Relaxed surfaces of Sn4Te3S (P2/c)

Miller indices refer to the conventional cell with roughly a = 7.4 Å, b = 8.8 Å, c = 7.5 Å, beta = 110.0°. A slab's termination, or an adsorbate's site, needn't be the most stable one. Unless it was free, the lattice is the bulk crystal's, which may come from another functional.

A (10-1) slab (4 S, 16 Sn and 12 Te atoms), relaxed in r2SCAN with the first 16 atoms held:
32
Lattice="8.7084 0 0 0 9.2414 0 0 0 23.8729" pbc="T T F"
Sn 1.012 7.981 10.277
Te 3.165 1.134 10.368
S 7.519 1.501 10.368
Sn 0.812 3.231 10.354
Sn 5.518 3.231 10.381
Te 7.519 5.761 10.368
Te 3.165 5.94 10.368
Sn 5.318 7.981 10.459
Sn 7.503 1.261 13.414
Te 0.948 3.302 13.505
Te 5.302 3.481 13.505
Sn 3.3 6.011 13.519
Sn 7.303 6.011 13.492
S 5.302 7.74 13.505
Te 0.948 8.107 13.505
Sn 3.1 1.261 13.596
Te 5.392 3.369 7.275
Te 1.062 3.602 7.296
Sn 3.192 1.438 7.386
Sn 2.911 6.035 7.378
Sn 7.68 6.129 7.394
Te 5.453 8.228 7.482
S 0.991 7.795 7.569
Sn 7.456 1.299 7.659
Sn 5.365 7.943 16.214
S 3.121 1.446 16.304
Te 7.367 1.014 16.391
Sn 5.141 3.112 16.479
Sn 1.201 3.207 16.495
Sn 0.92 7.804 16.487
Te 3.05 5.64 16.577
Te 7.429 5.872 16.598

A (10-1) slab with O added as an adsorbate (1 O, 4 S, 16 Sn and 12 Te atoms), relaxed in r2SCAN with the first 16 atoms held:
33
Lattice="8.7084 0 0 0 9.2414 0 0 0 23.8729" pbc="T T F"
Te 5.392 3.369 6.025
Te 1.062 3.602 6.046
Sn 3.192 1.438 6.136
Sn 2.911 6.035 6.128
Sn 7.68 6.129 6.144
Te 5.453 8.228 6.232
S 0.991 7.795 6.319
Sn 7.456 1.299 6.409
Sn 1.012 7.981 9.027
Te 3.165 1.134 9.118
S 7.519 1.501 9.118
Sn 0.812 3.231 9.104
Sn 5.518 3.231 9.131
Te 7.519 5.761 9.118
Te 3.165 5.94 9.118
Sn 5.318 7.981 9.209
Sn 3.102 0.804 12.413
Te 5.365 3.288 12.381
Te 0.956 7.867 12.415
Sn 7.562 0.957 12.541
Te 1.05 2.964 12.54
Sn 7.329 5.681 12.86
S 5.345 7.359 13.287
Sn 3.247 5.752 13.57
S 3.347 0.812 15.111
Sn 5.147 2.505 15.075
O 2.837 7.068 15.215
Sn 0.972 7.91 15.375
Sn 1.147 3.082 15.545
Te 7.401 1.023 15.631
Te 8.076 5.443 15.709
Sn 4.738 7.844 15.791
Te 3.958 4.529 16.391
